Relaxed point defects in Ge3Si13 (P1)

Each is one defect in a periodic cell, named by the atoms that it adds and removes. Nearby atoms may have rearranged, and its site needn't be the most stable one. Unless it was free, the lattice is the bulk crystal's, which may come from another functional.

Rh in place of one Ge atom (Ge11RhSi52, charge -1), relaxed in r2SCAN:
64
Lattice="3.3583 -1.1066 -9.6276 5.5954 -10.1928 0.0001 -7.8324 -10.1933 0.0003" pbc="T T T"
Rh -4.262 -11.263 -9.511
Ge -2.266 -15.26 -9.181
Ge 4.465 -15.254 -9.187
Ge -1.139 -13.088 -9.11
Ge 5.641 -13.098 -9.021
Si 1.105 -17.093 -8.541
Si 2.19 -15.006 -8.465
Si 2.22 -6.86 -8.54
Si 3.303 -4.749 -8.45
Si -1.155 -8.772 -8.009
Si 5.559 -8.734 -7.961
Si -1.125 -16.867 -7.802
Si -0.023 -6.693 -7.815
Si -4.682 -10.598 -7.363
Si 2.218 -10.536 -7.351
Si 2.189 -18.734 -7.252
Si 3.341 -8.457 -7.196
Si -1.145 -12.387 -6.809
Si 5.557 -12.38 -6.723
Si -0.023 -10.318 -6.624
Si 6.616 -10.283 -6.528
Ge 2.203 -14.234 -6.189
Ge 3.333 -4.051 -6.164
Si -3.373 -12.126 -6.09
Si 3.336 -12.117 -6.005
Si -1.128 -16.101 -5.567
Si -0.01 -5.917 -5.574
Si -0.07 -13.988 -5.433
Si 1.055 -3.809 -5.401
Si -3.37 -7.77 -4.985
Si 3.366 -7.764 -4.93
Si -2.243 -5.681 -4.853
Si 4.473 -5.698 -4.836
Si 0.002 -9.57 -4.374
Si -1.151 -19.749 -4.314
Si -0.002 -17.686 -4.215
Si 1.126 -7.494 -4.215
Si -3.309 -11.423 -3.851
Si 3.359 -11.396 -3.757
Si -2.232 -9.332 -3.631
Si 4.472 -9.333 -3.516
Si -0.003 -13.245 -3.184
Si 1.116 -3.045 -3.17
Si -5.519 -11.191 -3.136
Si 1.119 -11.161 -3.02
Ge -3.359 -15.113 -2.578
Ge -2.212 -4.856 -2.568
Si -2.225 -12.995 -2.455
Si 4.513 -12.899 -2.363
Si 0.044 -16.943 -1.977
Si 1.185 -6.778 -1.963
Si 1.098 -14.848 -1.853
Si 2.206 -4.668 -1.846
Si -2.252 -8.604 -1.387
Ge -2.22 -16.797 -1.17
Si 4.546 -8.78 -1.214
Ge -1.079 -6.532 -1.186
Si -5.596 -10.405 -0.975
Si 1.137 -10.403 -0.778
Si -4.459 -8.361 -0.66
Si 2.295 -8.359 -0.585
Si -2.23 -12.318 -0.201
Si -1.026 -1.878 -0.108
Ge -1.119 -10.201 -0.009

Rh in place of one Ge atom (Ge11RhSi52, charge +1), relaxed in r2SCAN:
64
Lattice="3.3583 -1.1066 -9.6276 5.5954 -10.1928 0.0001 -7.8324 -10.1933 0.0003" pbc="T T T"
Rh 8.922 -11.291 -9.617
Ge -2.247 -15.28 -9.176
Ge 4.459 -15.274 -9.187
Ge -1.146 -13.113 -9.016
Ge 5.617 -13.098 -9.035
Si 1.118 -17.079 -8.54
Si 2.191 -14.992 -8.457
Si 2.238 -6.88 -8.543
Si 3.34 -4.796 -8.434
Si -1.104 -8.734 -7.972
Si 5.599 -8.737 -7.979
Si -1.103 -16.871 -7.795
Si 0.015 -6.664 -7.803
Si -4.462 -10.554 -7.393
Si 2.235 -10.536 -7.348
Si -3.333 -8.469 -7.238
Si 3.371 -8.473 -7.21
Si -1.116 -12.383 -6.728
Si 5.596 -12.391 -6.74
Si 0.002 -10.311 -6.605
Si 6.712 -10.324 -6.638
Ge 2.222 -14.229 -6.184
Ge 3.342 -4.043 -6.168
Si -3.352 -12.133 -6.021
Si 3.366 -12.119 -6.026
Si -1.115 -16.1 -5.566
Si 0.008 -5.908 -5.565
Si -0.041 -14 -5.401
Si 1.079 -3.808 -5.406
Si -3.362 -7.757 -4.96
Si 3.358 -7.743 -4.965
Si -2.226 -5.678 -4.866
Si 4.488 -5.691 -4.845
Si -1.108 -19.765 -4.382
Si -0.003 -9.57 -4.363
Si 0.004 -17.688 -4.223
Si 1.124 -7.499 -4.22
Si -3.374 -11.388 -3.76
Si 3.347 -11.402 -3.781
Si -2.24 -9.328 -3.614
Si 4.486 -9.348 -3.634
Si -0.014 -13.241 -3.168
Si 1.113 -3.061 -3.171
Si -5.626 -11.165 -3.019
Si 1.115 -11.165 -3.028
Ge -3.378 -15.094 -2.595
Ge -2.246 -4.891 -2.577
Si -2.244 -12.987 -2.433
Si 4.494 -12.955 -2.444
Si 0.031 -16.953 -1.981
Si 1.151 -6.768 -1.983
Si 1.079 -14.854 -1.851
Si 2.196 -4.674 -1.84
Si 4.479 -8.65 -1.366
Si -2.287 -8.625 -1.369
Ge -2.212 -16.742 -1.18
Ge -1.109 -6.543 -1.188
Si -5.68 -10.395 -0.763
Si 1.127 -10.406 -0.797
Si 2.253 -8.351 -0.607
Si -4.496 -8.332 -0.605
Si -2.248 -12.298 -0.186
Si -1.07 -2.068 -0.174
Ge -1.12 -10.197 0.001

Rh in place of one Ge atom (Ge11RhSi52, charge -3), relaxed in r2SCAN:
64
Lattice="3.3583 -1.1066 -9.6276 5.5954 -10.1928 0.0001 -7.8324 -10.1933 0.0003" pbc="T T T"
Ge 4.461 -15.295 -9.176
Ge -2.264 -15.225 -9.172
Ge -1.083 -13.069 -9.077
Ge 5.594 -13.133 -9.024
Si 1.111 -17.144 -8.552
Si 2.257 -6.868 -8.56
Si 2.203 -15.061 -8.451
Si 3.284 -4.721 -8.454
Si -1.124 -8.763 -7.993
Si 5.611 -8.772 -7.994
Si -1.124 -16.873 -7.818
Si 0.023 -6.705 -7.809
Si -4.507 -10.721 -7.43
Si 2.237 -10.545 -7.354
Si -3.387 -8.588 -7.252
Si 3.374 -8.478 -7.266
Si -1.115 -12.389 -6.766
Si 5.582 -12.374 -6.736
Si 0.002 -10.321 -6.614
Si 6.752 -10.329 -6.6
Ge 2.23 -14.255 -6.191
Ge 3.363 -4.012 -6.163
Si -3.321 -12.096 -5.989
Si 3.355 -12.126 -6.011
Si -1.114 -16.105 -5.574
Si 0.013 -5.902 -5.576
Si -0.039 -13.997 -5.414
Si 1.077 -3.783 -5.385
Si -3.362 -7.787 -5.004
Si 3.366 -7.734 -5.025
Si -2.229 -5.701 -4.856
Si 4.478 -5.678 -4.852
Si -1.131 -19.765 -4.356
Si 0.013 -9.563 -4.368
Si 0.006 -17.703 -4.226
Si 1.147 -7.476 -4.226
Si -3.315 -11.416 -3.753
Si 3.368 -11.377 -3.775
Si -2.226 -9.33 -3.616
Si 4.455 -9.288 -3.633
Si -0.001 -13.247 -3.165
Si 1.113 -2.994 -3.147
Si 1.129 -11.16 -3.022
Si -5.543 -11.127 -3.016
Ge -3.349 -15.112 -2.578
Ge -2.229 -4.845 -2.591
Si -2.208 -12.995 -2.407
Si 4.492 -12.879 -2.351
Si 0.032 -16.974 -1.978
Si 1.179 -6.727 -1.979
Si 1.079 -14.872 -1.851
Si 2.214 -4.63 -1.848
Si 4.46 -8.815 -1.362
Si -2.229 -8.574 -1.38
Ge -2.255 -16.849 -1.199
Ge -1.078 -6.497 -1.213
Si -5.589 -10.358 -0.802
Si 1.142 -10.391 -0.782
Si -4.423 -8.353 -0.639
Si 2.28 -8.328 -0.649
Si -2.195 -12.362 -0.156
Si -1.105 -1.876 -0.094
Rh -7.736 -10.168 -0.017
Ge -1.119 -10.211 -0.014

Rh in place of one Ge atom (Ge11RhSi52, charge -2, atomic moments summing to 0.4 μB), relaxed in r2SCAN:
64
Lattice="3.3583 -1.1066 -9.6276 5.5954 -10.1928 0.0001 -7.8324 -10.1933 0.0003" pbc="T T T"
Rh -4.3 -11.22 -9.534
Ge -2.261 -15.258 -9.181
Ge 4.484 -15.252 -9.181
Ge -1.099 -13.102 -9.108
Ge 5.667 -13.091 -9.031
Si 1.114 -17.106 -8.545
Si 2.216 -15.025 -8.451
Si 2.228 -6.872 -8.546
Si 3.299 -4.749 -8.467
Si -1.154 -8.776 -8.009
Si 5.57 -8.747 -7.967
Si -1.121 -16.872 -7.808
Si -0.01 -6.703 -7.817
Si -4.641 -10.635 -7.352
Si 2.221 -10.54 -7.352
Si -3.406 -8.556 -7.252
Si 3.347 -8.464 -7.215
Si -1.146 -12.391 -6.807
Si 5.568 -12.374 -6.729
Si -0.021 -10.325 -6.623
Si 6.651 -10.287 -6.532
Ge 2.209 -14.238 -6.184
Ge 3.343 -4.042 -6.18
Si -3.363 -12.116 -6.05
Si 3.342 -12.119 -6.007
Si -1.126 -16.102 -5.57
Si -0.011 -5.917 -5.579
Si -0.067 -13.987 -5.428
Si 1.063 -3.808 -5.407
Si -3.373 -7.773 -4.991
Si 3.36 -7.751 -4.96
Si -2.244 -5.684 -4.845
Si 4.47 -5.686 -4.846
Si -0.002 -9.57 -4.374
Si -1.161 -19.747 -4.31
Si -0.005 -17.688 -4.21
Si 1.125 -7.49 -4.221
Si -3.311 -11.43 -3.811
Si 3.364 -11.383 -3.762
Si -2.241 -9.337 -3.629
Si 4.451 -9.301 -3.537
Si -0.008 -13.244 -3.178
Si 1.114 -3.034 -3.177
Si -5.53 -11.175 -3.101
Si 1.123 -11.159 -3.023
Ge -3.36 -15.103 -2.584
Ge -2.229 -4.845 -2.57
Si -2.217 -12.988 -2.428
Si 4.512 -12.891 -2.362
Si 0.027 -16.956 -1.965
Si 1.154 -6.756 -1.974
Si 2.201 -4.659 -1.853
Si 1.083 -14.854 -1.849
Si -2.266 -8.608 -1.384
Ge -2.252 -16.802 -1.183
Si 4.488 -8.773 -1.247
Ge -1.104 -6.524 -1.195
Si -5.612 -10.453 -0.907
Si 1.146 -10.391 -0.781
Si -4.481 -8.388 -0.651
Si 2.27 -8.326 -0.612
Si -2.199 -12.344 -0.174
Si -0.989 -1.863 -0.112
Ge -1.116 -10.209 -0.011

Rh in place of one Ge atom (Ge11RhSi52, atomic moments summing to 0.5 μB), relaxed in r2SCAN:
64
Lattice="3.3583 -1.1066 -9.6276 5.5954 -10.1928 0.0001 -7.8324 -10.1933 0.0003" pbc="T T T"
Rh -4.371 -11.281 -9.584
Ge -2.259 -15.269 -9.178
Ge 4.461 -15.265 -9.185
Ge -1.127 -13.11 -9.058
Ge 5.622 -13.1 -9.026
Si 1.112 -17.085 -8.54
Si 2.192 -15.001 -8.462
Si 2.231 -6.869 -8.538
Si 3.318 -4.769 -8.445
Si -1.128 -8.75 -7.989
Si 5.578 -8.737 -7.967
Si -1.116 -16.87 -7.8
Si -0.002 -6.677 -7.808
Si -4.571 -10.567 -7.383
Si 2.225 -10.536 -7.349
Si 2.228 -18.694 -7.243
Si 3.357 -8.466 -7.199
Si -1.129 -12.389 -6.767
Si 5.577 -12.385 -6.731
Si -0.012 -10.317 -6.616
Si 6.668 -10.304 -6.582
Ge 2.216 -14.229 -6.188
Ge 3.338 -4.049 -6.168
Si -3.363 -12.13 -6.063
Si 3.352 -12.115 -6.014
Si -1.123 -16.1 -5.569
Si -0.001 -5.911 -5.568
Si -0.052 -13.996 -5.416
Si 1.068 -3.808 -5.404
Si -3.368 -7.762 -4.97
Si 3.359 -7.754 -4.944
Si -2.236 -5.678 -4.858
Si 4.479 -5.695 -4.841
Si -0.001 -9.573 -4.371
Si -1.131 -19.758 -4.345
Si -0.003 -17.686 -4.219
Si 1.121 -7.498 -4.216
Si -3.342 -11.407 -3.811
Si 3.352 -11.398 -3.768
Si -2.236 -9.331 -3.625
Si 4.478 -9.34 -3.571
Si -0.009 -13.243 -3.177
Si 1.114 -3.054 -3.171
Si -5.57 -11.179 -3.076
Si 1.116 -11.163 -3.024
Ge -3.37 -15.104 -2.587
Ge -2.235 -4.873 -2.571
Si -2.234 -12.992 -2.446
Si 4.503 -12.929 -2.405
Si 0.035 -16.951 -1.978
Si 1.161 -6.77 -1.974
Si 1.083 -14.852 -1.85
Si 2.199 -4.671 -1.842
Si -2.266 -8.613 -1.382
Si 4.495 -8.715 -1.28
Ge -2.22 -16.771 -1.174
Ge -1.097 -6.534 -1.185
Si -5.595 -10.41 -0.867
Si 1.129 -10.405 -0.787
Si -4.47 -8.341 -0.63
Si 2.261 -8.35 -0.595
Si -2.231 -12.31 -0.195
Si -1.059 -1.968 -0.144
Ge -1.12 -10.197 -0.003

Cd in place of one Ge atom (CdGe11Si52, charge -2), relaxed in r2SCAN:
64
Lattice="3.3583 -1.1066 -9.6276 5.5954 -10.1928 0.0001 -7.8324 -10.1933 0.0003" pbc="T T T"
Ge -2.222 -15.308 -9.16
Ge 4.442 -15.316 -9.177
Ge -1.101 -13.124 -9.04
Cd 5.613 -13.071 -9.023
Si 1.106 -17.11 -8.525
Si 2.23 -6.894 -8.538
Si 3.355 -4.823 -8.475
Si 2.202 -15.05 -8.449
Si -1.112 -8.773 -7.979
Si 5.584 -8.769 -7.973
Si -1.105 -16.911 -7.786
Si -0.015 -6.706 -7.815
Si -4.49 -10.559 -7.349
Si 2.238 -10.563 -7.338
Si -3.342 -8.501 -7.217
Si 3.357 -8.487 -7.216
Si -1.115 -12.404 -6.74
Si 5.589 -12.367 -6.643
Si -0.003 -10.335 -6.628
Si 6.701 -10.324 -6.573
Ge 2.238 -14.232 -6.186
Ge 3.34 -4.05 -6.205
Si -3.347 -12.131 -6.021
Si 3.378 -12.111 -5.967
Si -1.116 -16.106 -5.565
Si 0.007 -5.901 -5.585
Si -0.031 -14.006 -5.397
Si 1.089 -3.797 -5.39
Si -3.356 -7.744 -4.976
Si 3.356 -7.747 -4.972
Si 4.48 -5.679 -4.854
Si -2.225 -5.68 -4.845
Si -1.119 -19.739 -4.361
Si -0.009 -9.564 -4.401
Si 0.004 -17.685 -4.218
Si 1.118 -7.485 -4.229
Si -3.354 -11.394 -3.776
Si 3.321 -11.391 -3.739
Si -2.239 -9.318 -3.624
Si 4.466 -9.325 -3.614
Si -0.005 -13.231 -3.16
Si 1.125 -3.051 -3.178
Si -5.593 -11.155 -3.039
Si 1.084 -11.12 -3.026
Ge -3.373 -15.068 -2.595
Ge -2.26 -4.861 -2.592
Si -2.229 -12.965 -2.427
Si 4.513 -12.96 -2.437
Si 0.011 -16.943 -1.999
Si 1.151 -6.717 -1.992
Si 1.06 -14.867 -1.831
Si 2.204 -4.633 -1.842
Si -2.283 -8.59 -1.378
Si 4.433 -8.618 -1.366
Ge -2.242 -16.726 -1.193
Ge -1.11 -6.514 -1.202
Si -5.559 -10.384 -0.805
Si 1.082 -10.332 -0.844
Si -4.478 -8.311 -0.636
Si 2.207 -8.31 -0.642
Si -2.205 -12.319 -0.162
Si -1.031 -2.146 -0.2
Ge -7.808 -10.22 -0.015
Ge -1.132 -10.171 -0.014

Cd in place of one Ge atom (CdGe11Si52, atomic moments summing to 1 μB), relaxed in r2SCAN:
64
Lattice="3.3583 -1.1066 -9.6276 5.5954 -10.1928 0.0001 -7.8324 -10.1933 0.0003" pbc="T T T"
Ge 3.357 -1.123 -9.621
Ge -2.301 -15.274 -9.161
Ge 4.463 -15.273 -9.184
Ge -1.122 -13.13 -9.04
Ge 5.597 -13.113 -9.025
Si 1.131 -17.099 -8.552
Si 2.222 -6.9 -8.533
Si 2.205 -15.012 -8.449
Si 3.291 -4.809 -8.422
Si -1.118 -8.746 -7.978
Si 5.599 -8.747 -7.973
Si -1.097 -16.877 -7.841
Si 0.001 -6.677 -7.796
Si 2.235 -10.55 -7.335
Si -4.481 -10.547 -7.344
Si -3.341 -8.49 -7.212
Si 3.366 -8.482 -7.225
Si -1.12 -12.391 -6.749
Si 5.594 -12.39 -6.733
Si -0.003 -10.317 -6.609
Si 6.713 -10.32 -6.607
Ge 2.234 -14.236 -6.181
Ge 3.322 -4.03 -6.154
Si -3.345 -12.126 -6.015
Si 3.37 -12.122 -6.013
Si -1.081 -16.111 -5.613
Si -0.001 -5.905 -5.563
Si -0.03 -13.995 -5.417
Si 1.061 -3.802 -5.374
Si 3.352 -7.755 -4.97
Si -3.35 -7.738 -4.981
Si 4.525 -5.731 -4.984
Si -2.228 -5.678 -4.842
Si -1.11 -19.766 -4.367
Si -0.011 -9.559 -4.367
Si 0.019 -17.694 -4.239
Si 1.118 -7.484 -4.21
Si -3.364 -11.391 -3.776
Si 3.352 -11.376 -3.777
Si -2.246 -9.317 -3.625
Si 4.487 -9.321 -3.626
Si 0.037 -13.216 -3.187
Si 1.046 -3.041 -3.142
Si -5.604 -11.18 -3.026
Si 1.136 -11.135 -3.042
Cd -3.431 -15.047 -2.59
Ge -2.249 -4.879 -2.589
Si -2.127 -12.866 -2.44
Si 4.439 -12.944 -2.429
Si 0.072 -16.968 -2
Si 1.089 -6.757 -1.96
Si 1.088 -14.852 -1.853
Si 2.064 -4.656 -1.811
Si -2.282 -8.631 -1.372
Si 4.44 -8.618 -1.379
Ge -2.131 -16.812 -1.154
Ge -1.147 -6.55 -1.184
Si -5.588 -10.412 -0.798
Si 1.143 -10.403 -0.797
Si -4.473 -8.355 -0.612
Si 2.232 -8.322 -0.619
Si -2.226 -12.32 -0.167
Si -1.122 -2.123 -0.166
Ge -1.11 -10.195 0.001

Cd in place of one Ge atom (CdGe11Si52, charge +2), relaxed in r2SCAN:
64
Lattice="3.3583 -1.1066 -9.6276 5.5954 -10.1928 0.0001 -7.8324 -10.1933 0.0003" pbc="T T T"
Ge -4.466 -11.31 -9.615
Ge 4.475 -15.272 -9.187
Ge -2.298 -15.269 -9.14
Ge -1.13 -13.123 -9.043
Ge 5.59 -13.109 -9.016
Si 1.123 -17.077 -8.556
Si 2.216 -6.9 -8.528
Si 2.227 -15.007 -8.447
Si 3.297 -4.813 -8.419
Si 5.604 -8.755 -7.964
Si -1.115 -8.739 -7.986
Si -1.101 -16.885 -7.845
Si 0 -6.673 -7.795
Si 2.231 -10.561 -7.318
Si -4.489 -10.541 -7.348
Si -3.332 -8.499 -7.224
Si 3.375 -8.475 -7.236
Si -1.111 -12.391 -6.75
Si 5.599 -12.395 -6.727
Si -0.006 -10.314 -6.616
Si 6.713 -10.328 -6.6
Ge 2.248 -14.242 -6.179
Ge 3.321 -4.019 -6.129
Si -3.332 -12.125 -6.027
Si 3.382 -12.131 -6.008
Si -1.054 -16.112 -5.612
Si 0.001 -5.909 -5.563
Si -0.013 -13.996 -5.43
Si 1.056 -3.81 -5.366
Si -3.347 -7.744 -4.995
Si 4.549 -5.746 -5.023
Si 3.347 -7.764 -4.94
Si -2.219 -5.686 -4.838
Si -1.102 -19.772 -4.367
Si -0.004 -9.568 -4.368
Si 0.029 -17.709 -4.245
Si 1.111 -7.484 -4.21
Si -3.381 -11.41 -3.783
Si 3.361 -11.393 -3.767
Si -2.234 -9.332 -3.632
Si 4.498 -9.339 -3.631
Si 0.068 -13.223 -3.199
Si 1.047 -3.049 -3.133
Si -5.608 -11.192 -3.024
Si 1.148 -11.129 -3.042
Cd -3.459 -15.036 -2.595
Ge -2.244 -4.89 -2.585
Si -2.079 -12.85 -2.453
Si 4.44 -12.96 -2.414
Si 0.076 -16.95 -2.022
Si 1.081 -6.779 -1.951
Si 1.103 -14.848 -1.85
Si 2.046 -4.672 -1.787
Si -2.295 -8.627 -1.383
Si 4.412 -8.621 -1.394
Ge -1.147 -6.548 -1.182
Ge -2.106 -16.856 -1.129
Si -5.594 -10.408 -0.807
Si 1.139 -10.415 -0.794
Si -4.482 -8.355 -0.611
Si 2.221 -8.328 -0.608
Si -2.245 -12.341 -0.162
Si -1.131 -2.113 -0.154
Ge -1.113 -10.187 -0.018

Cd in place of one Ge atom (CdGe11Si52, charge +4), relaxed in r2SCAN:
64
Lattice="3.3583 -1.1066 -9.6276 5.5954 -10.1928 0.0001 -7.8324 -10.1933 0.0003" pbc="T T T"
Ge -4.453 -11.301 -9.613
Ge 4.476 -15.271 -9.189
Ge -2.234 -15.252 -9.143
Ge -1.123 -13.084 -9.033
Ge 5.59 -13.117 -9.03
Si 1.113 -17.059 -8.497
Si 2.22 -6.899 -8.541
Si 3.287 -4.812 -8.46
Si 2.23 -14.997 -8.433
Si 5.596 -8.754 -7.96
Si -1.118 -8.741 -7.98
Si -1.126 -16.885 -7.794
Si -0.006 -6.678 -7.802
Si -4.496 -10.532 -7.35
Si 2.219 -10.561 -7.316
Si 3.372 -8.488 -7.25
Si -3.332 -8.501 -7.207
Si 5.596 -12.386 -6.752
Si -1.121 -12.382 -6.743
Si -0.012 -10.316 -6.618
Si 6.712 -10.327 -6.606
Ge 2.232 -14.239 -6.169
Ge 3.326 -4.011 -6.18
Si -3.338 -12.117 -6.036
Si 3.378 -12.138 -6.018
Si -0.011 -5.914 -5.578
Si -1.08 -16.098 -5.549
Si -0.037 -13.987 -5.419
Si 1.05 -3.821 -5.421
Si 3.321 -7.796 -4.96
Si -3.36 -7.745 -4.98
Si 4.47 -5.759 -5.028
Si -2.229 -5.694 -4.843
Si -1.118 -19.767 -4.377
Si -0.008 -9.582 -4.376
Si 0.008 -17.712 -4.218
Si 1.101 -7.503 -4.236
Si -3.399 -11.384 -3.801
Si 3.372 -11.398 -3.786
Si -2.225 -9.326 -3.626
Si 4.496 -9.342 -3.631
Si 0.027 -13.236 -3.185
Si 1.107 -3.031 -3.209
Si -5.607 -11.158 -3.031
Si 1.155 -11.139 -3.041
Cd -3.363 -15.047 -2.586
Ge -2.254 -4.888 -2.604
Si 4.469 -12.989 -2.424
Si -2.111 -12.755 -2.411
Si 0.059 -16.948 -1.999
Si 1.118 -6.815 -1.984
Si 1.093 -14.849 -1.843
Si 1.961 -4.657 -1.764
Si -2.288 -8.62 -1.383
Si 4.411 -8.621 -1.396
Ge -1.138 -6.525 -1.191
Ge -2.124 -16.873 -1.055
Si -5.59 -10.396 -0.812
Si 1.146 -10.412 -0.805
Si -4.473 -8.351 -0.599
Si 2.237 -8.339 -0.595
Si -1.115 -2.094 -0.19
Si -2.238 -12.304 -0.127
Ge -1.09 -10.159 -0.013

Cd in place of one Ge atom (CdGe11Si52, charge -1, atomic moments summing to 0.5 μB), relaxed in r2SCAN:
64
Lattice="3.3583 -1.1066 -9.6276 5.5954 -10.1928 0.0001 -7.8324 -10.1933 0.0003" pbc="T T T"
Ge -2.214 -15.303 -9.165
Ge 4.416 -15.365 -9.127
Cd 5.626 -13.068 -9.053
Ge -1.103 -13.12 -9.039
Si 1.109 -17.115 -8.525
Si 2.244 -6.897 -8.542
Si 3.367 -4.828 -8.477
Si 2.178 -15.031 -8.435
Si -1.119 -8.78 -7.976
Si 5.583 -8.761 -7.983
Si -1.1 -16.903 -7.787
Si 0.011 -6.722 -7.788
Si -4.485 -10.568 -7.358
Si 2.231 -10.556 -7.345
Si -3.346 -8.502 -7.216
Si 3.359 -8.489 -7.216
Si -1.119 -12.401 -6.741
Si 5.556 -12.4 -6.605
Si -0.005 -10.333 -6.624
Si 6.7 -10.34 -6.62
Ge 2.218 -14.236 -6.168
Ge 3.349 -4.05 -6.21
Si -3.347 -12.132 -6.022
Si 3.343 -12.112 -5.967
Si -1.122 -16.103 -5.564
Si 0.003 -5.913 -5.565
Si -0.045 -14.002 -5.391
Si 1.101 -3.821 -5.388
Si -3.356 -7.747 -4.974
Si 3.356 -7.745 -4.975
Si 4.477 -5.68 -4.856
Si -2.231 -5.682 -4.843
Si -1.125 -19.756 -4.368
Si -0.012 -9.56 -4.398
Si 0.006 -17.679 -4.225
Si 1.123 -7.491 -4.223
Si -3.351 -11.393 -3.78
Si 3.325 -11.386 -3.732
Si -2.239 -9.318 -3.624
Si 4.466 -9.322 -3.621
Si -0.011 -13.216 -3.157
Si 1.133 -3.046 -3.176
Si -5.585 -11.155 -3.045
Si 1.085 -11.115 -3.029
Ge -3.37 -15.065 -2.601
Ge -2.244 -4.862 -2.589
Si -2.234 -12.963 -2.426
Si 4.521 -12.961 -2.449
Si 0.013 -16.932 -1.976
Si 1.153 -6.715 -1.994
Si 1.084 -14.829 -1.835
Si 2.21 -4.634 -1.846
Si -2.285 -8.588 -1.382
Si 4.439 -8.615 -1.371
Ge -2.244 -16.715 -1.195
Ge -1.106 -6.519 -1.201
Si -5.557 -10.386 -0.81
Si 1.076 -10.315 -0.845
Si -4.476 -8.31 -0.632
Si 2.216 -8.299 -0.647
Si -2.211 -12.308 -0.167
Si -1.012 -2.156 -0.208
Ge -7.804 -10.214 -0.025
Ge -1.139 -10.165 -0.017

Cd in place of one Ge atom (CdGe11Si52, charge +1, atomic moments summing to 0.5 μB), relaxed in r2SCAN:
64
Lattice="3.3583 -1.1066 -9.6276 5.5954 -10.1928 0.0001 -7.8324 -10.1933 0.0003" pbc="T T T"
Ge 3.359 -1.124 -9.62
Ge -2.299 -15.27 -9.152
Ge 4.469 -15.271 -9.189
Ge -1.125 -13.123 -9.052
Ge 5.596 -13.112 -9.023
Si 1.132 -17.094 -8.547
Si 2.215 -15.013 -8.458
Si 2.215 -6.896 -8.524
Si 3.291 -4.811 -8.434
Si -1.118 -8.74 -7.98
Si 5.604 -8.746 -7.966
Si -1.097 -16.876 -7.846
Si -0.002 -6.672 -7.795
Si 2.234 -10.552 -7.325
Si -4.482 -10.538 -7.35
Si -3.337 -8.488 -7.216
Si 3.375 -8.466 -7.229
Si -1.111 -12.388 -6.755
Si 5.602 -12.386 -6.734
Si -0.003 -10.31 -6.615
Si 6.718 -10.317 -6.604
Ge 2.248 -14.232 -6.189
Ge 3.323 -4.01 -6.156
Si -3.335 -12.11 -6.032
Si 3.382 -12.12 -6.018
Si -1.058 -16.102 -5.608
Si 0.003 -5.899 -5.564
Si -0.011 -13.986 -5.431
Si 1.062 -3.799 -5.376
Si -3.344 -7.727 -4.986
Si 4.544 -5.703 -5.023
Si 3.36 -7.735 -4.932
Si -2.221 -5.67 -4.846
Si -1.102 -19.761 -4.366
Si -0.001 -9.554 -4.367
Si 0.028 -17.693 -4.237
Si 1.118 -7.472 -4.208
Si -3.365 -11.372 -3.789
Si 3.365 -11.378 -3.777
Si -2.234 -9.297 -3.635
Si 4.499 -9.32 -3.624
Si 0.063 -13.213 -3.198
Si 1.057 -3.041 -3.143
Si -5.6 -11.178 -3.029
Si 1.151 -11.124 -3.047
Cd -3.43 -15.036 -2.573
Ge -2.247 -4.881 -2.589
Si -2.102 -12.84 -2.492
Si 4.447 -12.95 -2.429
Si 0.066 -16.957 -2.002
Si 1.094 -14.849 -1.855
Si 1.083 -6.764 -1.948
Si 2.062 -4.664 -1.805
Si -2.292 -8.627 -1.375
Si 4.433 -8.629 -1.373
Ge -1.149 -6.545 -1.181
Ge -2.141 -16.824 -1.149
Si -5.592 -10.406 -0.804
Si 1.144 -10.41 -0.796
Si -4.479 -8.349 -0.613
Si 2.228 -8.324 -0.614
Si -2.24 -12.351 -0.182
Si -1.125 -2.12 -0.165
Ge -1.113 -10.197 -0.024

Cd in place of one Ge atom (CdGe11Si52, charge +3, atomic moments summing to 0.5 μB), relaxed in r2SCAN:
64
Lattice="3.3583 -1.1066 -9.6276 5.5954 -10.1928 0.0001 -7.8324 -10.1933 0.0003" pbc="T T T"
Ge -4.459 -11.306 -9.617
Ge 4.472 -15.273 -9.189
Ge -2.264 -15.264 -9.141
Ge -1.128 -13.105 -9.039
Ge 5.588 -13.115 -9.028
Si 1.115 -17.069 -8.529
Si 2.215 -6.901 -8.538
Si 2.227 -15.003 -8.44
Si 3.295 -4.816 -8.448
Si 5.598 -8.757 -7.966
Si -1.117 -8.742 -7.985
Si -1.113 -16.889 -7.819
Si -0.005 -6.676 -7.804
Si -4.495 -10.537 -7.352
Si 2.222 -10.563 -7.321
Si 3.37 -8.483 -7.251
Si -3.333 -8.501 -7.22
Si -1.12 -12.387 -6.748
Si 5.593 -12.392 -6.744
Si -0.011 -10.316 -6.62
Si 6.709 -10.33 -6.608
Ge 2.234 -14.242 -6.173
Ge 3.319 -4.017 -6.162
Si -3.339 -12.123 -6.034
Si 3.376 -12.135 -6.017
Si -1.076 -16.106 -5.579
Si -0.008 -5.914 -5.574
Si -0.031 -13.993 -5.425
Si 1.051 -3.817 -5.403
Si 3.328 -7.787 -4.957
Si -3.359 -7.745 -4.991
Si 4.498 -5.759 -5.033
Si -2.226 -5.691 -4.846
Si -1.116 -19.772 -4.376
Si -0.011 -9.579 -4.374
Si 0.014 -17.712 -4.235
Si 1.102 -7.497 -4.23
Si -3.397 -11.395 -3.795
Si 3.361 -11.401 -3.778
Si -2.234 -9.329 -3.633
Si 4.49 -9.344 -3.635
Si 0.036 -13.235 -3.191
Si 1.069 -3.036 -3.182
Si -5.612 -11.174 -3.03
Si 1.144 -11.138 -3.046
Cd -3.416 -15.046 -2.593
Ge -2.252 -4.891 -2.599
Si 4.452 -12.976 -2.422
Si -2.107 -12.798 -2.426
Si 0.067 -16.951 -2.013
Si 1.098 -6.805 -1.974
Si 1.096 -14.85 -1.849
Si 1.992 -4.662 -1.781
Si -2.289 -8.623 -1.386
Si 4.411 -8.623 -1.399
Ge -1.142 -6.534 -1.192
Ge -2.115 -16.865 -1.096
Si -5.591 -10.402 -0.811
Si 1.142 -10.417 -0.803
Si -4.475 -8.353 -0.608
Si 2.228 -8.337 -0.606
Si -1.125 -2.104 -0.173
Si -2.242 -12.321 -0.139
Ge -1.101 -10.174 -0.019
